Relaxed structures: Fm-3m CeO2(111) on P-3m1 BaMg2P2(0001)

4 cells of CeO2(111) on 3 of BaMg2P2(0001), with [1-10] along [1-100]; the film is strained by −1.7% and −1.7% in the plane and +2.2% along its normal. The learned potential PET-MAD placed the film on the substrate, for up to three pairs of terminations. DFT then relaxed up to 6 Å on each side of the interface, with the rest of the substrate held and the rest of the film rigid, and the same atoms of each slab alone.

The interface (9 Ba, 24 Ce, 18 Mg, 48 O and 18 P atoms), relaxed in r2SCAN+rVV10:
117
Lattice="0 7.5345 0 -6.525 -3.7672 0 0 0 53.76" pbc="T T F"
Mg -4.356 -2.51 6.682
Mg -2.181 1.257 6.682
Mg -0.006 5.025 6.682
P -2.179 -1.256 7.234
P -4.354 2.511 7.234
P -0.004 2.511 7.234
Ba -6.524 -3.764 9.415
Ba -4.349 0.003 9.415
Ba -2.174 3.77 9.415
P -4.35 -2.511 11.5
P -2.175 1.256 11.5
P 0 5.023 11.5
Mg -2.175 -1.256 12.259
Mg -4.35 2.511 12.259
Mg 0 2.511 12.259
Mg -4.35 -2.511 14.117
Mg -2.175 1.256 14.117
Mg 0 5.023 14.117
P -2.175 -1.256 14.875
P -4.35 2.511 14.875
P 0 2.511 14.875
Ba -4.35 0 16.977
Ba 0 0 16.977
Ba -2.175 3.767 16.977
P -4.35 -2.511 19.079
P -2.175 1.256 19.079
P 0 5.023 19.079
Mg -2.175 -1.256 19.838
Mg -4.35 2.511 19.838
Mg 0 2.511 19.838
Mg -4.35 -2.511 21.695
Mg -2.175 1.256 21.695
Mg 0 5.023 21.695
P -2.175 -1.256 22.454
P -4.35 2.511 22.454
P 0 2.511 22.454
Ba -4.283 0.029 24.577
Ba -0.056 0.041 24.578
Ba -2.18 3.695 24.578
P -6.521 1.255 26.413
P -4.346 5.022 26.541
P -2.171 1.253 26.993
Mg -6.227 -1.073 27.436
Mg -4.654 2.673 27.436
Mg -2.159 5.935 27.436
O -5.6 -0.703 29.341
O -5.281 3.027 29.342
O -2.146 5.208 29.341
O -2.164 1.255 29.881
Ce -4.341 5.022 30.234
Ce -1.068 -0.606 30.406
Ce -4.325 1.235 30.406
Ce -1.103 3.135 30.407
O -6.408 -2.55 31.136
O -3.339 -0.702 31.135
O -3.274 3.25 31.134
O -6.515 1.254 31.152
O -1.095 -0.623 32.697
O -4.326 1.267 32.697
O -1.074 3.12 32.697
O -4.339 5.022 32.782
Ce -6.5 -2.517 33.545
Ce -3.263 -0.639 33.545
Ce -3.255 3.153 33.545
Ce -6.515 1.254 33.552
O -5.435 -0.612 34.339
O -2.164 1.254 34.338
O -5.438 3.122 34.339
O -2.146 5.02 34.339
O -6.514 -2.513 35.931
O -3.252 -0.629 35.931
O -6.514 1.255 35.931
O -3.252 3.138 35.931
Ce -5.427 -0.63 36.738
Ce -2.164 1.254 36.738
Ce -5.427 3.137 36.738
Ce -2.164 5.021 36.738
O -4.34 1.253 37.545
O -1.077 3.137 37.545
O -4.34 5.021 37.545
O -1.077 6.904 37.545
O -5.427 -0.629 39.13
O -2.164 1.255 39.13
O -5.427 3.138 39.13
O -2.164 5.022 39.13
Ce -4.339 1.254 39.938
Ce -1.077 3.137 39.938
Ce -4.339 5.021 39.938
Ce -1.077 6.905 39.938
O -6.515 -2.514 40.745
O -3.252 -0.63 40.745
O -6.515 1.253 40.745
O -3.252 3.137 40.745
O -4.339 1.253 42.319
O -1.077 3.137 42.319
O -4.339 5.02 42.319
O -1.077 6.904 42.319
Ce -6.516 -2.515 43.118
Ce -3.253 -0.631 43.118
Ce -6.516 1.253 43.118
Ce -3.253 3.136 43.118
O -5.426 -0.632 43.94
O -2.163 1.252 43.94
O -5.426 3.135 43.94
O -2.163 5.019 43.94
O -6.513 -2.515 45.497
O -3.25 -0.632 45.497
O -6.513 1.252 45.497
O -3.25 3.136 45.497
Ce -5.424 -0.634 46.311
Ce -2.162 1.249 46.311
Ce -5.424 3.133 46.311
Ce -2.162 5.017 46.311
O -4.337 1.25 47.11
O -1.075 3.134 47.11
O -4.337 5.017 47.11
O -1.075 6.901 47.11

The strained slab of Fm-3m CeO2(111) alone (24 Ce and 48 O atoms), relaxed in r2SCAN+rVV10:
72
Lattice="0 7.5345 0 -6.525 -3.7672 0 0 0 30.72" pbc="T T F"
O -5.422 -0.628 6.589
O -2.16 1.256 6.589
O -5.422 3.139 6.589
O -2.16 5.023 6.589
Ce -4.335 1.256 7.389
Ce -1.072 3.139 7.389
Ce -4.335 5.023 7.389
Ce -1.072 6.907 7.389
O -6.51 -2.512 8.199
O -3.247 -0.628 8.199
O -6.51 1.256 8.199
O -3.247 3.139 8.199
O -4.335 1.254 9.746
O -1.073 3.138 9.746
O -4.335 5.022 9.746
O -1.073 6.905 9.746
Ce -6.51 -2.513 10.565
Ce -3.247 -0.629 10.565
Ce -6.51 1.254 10.565
Ce -3.247 3.138 10.565
O -5.422 -0.629 11.368
O -2.16 1.255 11.368
O -5.423 3.138 11.368
O -2.16 5.022 11.368
O -6.51 -2.514 12.955
O -3.248 -0.63 12.955
O -6.51 1.254 12.955
O -3.248 3.137 12.955
Ce -5.423 -0.631 13.762
Ce -2.16 1.253 13.762
Ce -5.423 3.136 13.762
Ce -2.16 5.02 13.762
O -4.335 1.252 14.569
O -1.073 3.136 14.569
O -4.335 5.02 14.569
O -1.073 6.903 14.569
O -5.423 -0.63 16.154
O -2.16 1.254 16.154
O -5.423 3.137 16.154
O -2.16 5.021 16.154
Ce -4.335 1.253 16.962
Ce -1.073 3.136 16.962
Ce -4.335 5.02 16.962
Ce -1.073 6.904 16.962
O -6.51 -2.515 17.769
O -3.248 -0.631 17.769
O -6.51 1.252 17.769
O -3.248 3.136 17.769
O -4.335 1.252 19.343
O -1.073 3.136 19.343
O -4.335 5.019 19.343
O -1.073 6.903 19.343
Ce -6.511 -2.516 20.142
Ce -3.249 -0.632 20.142
Ce -6.511 1.252 20.142
Ce -3.249 3.135 20.142
O -5.422 -0.633 20.963
O -2.159 1.25 20.963
O -5.422 3.134 20.963
O -2.159 5.018 20.963
O -6.508 -2.516 22.52
O -3.246 -0.633 22.52
O -6.508 1.251 22.52
O -3.246 3.135 22.52
Ce -5.42 -0.635 23.335
Ce -2.158 1.248 23.335
Ce -5.42 3.132 23.335
Ce -2.158 5.016 23.335
O -4.333 1.249 24.134
O -1.071 3.133 24.134
O -4.333 5.016 24.134
O -1.071 6.9 24.134
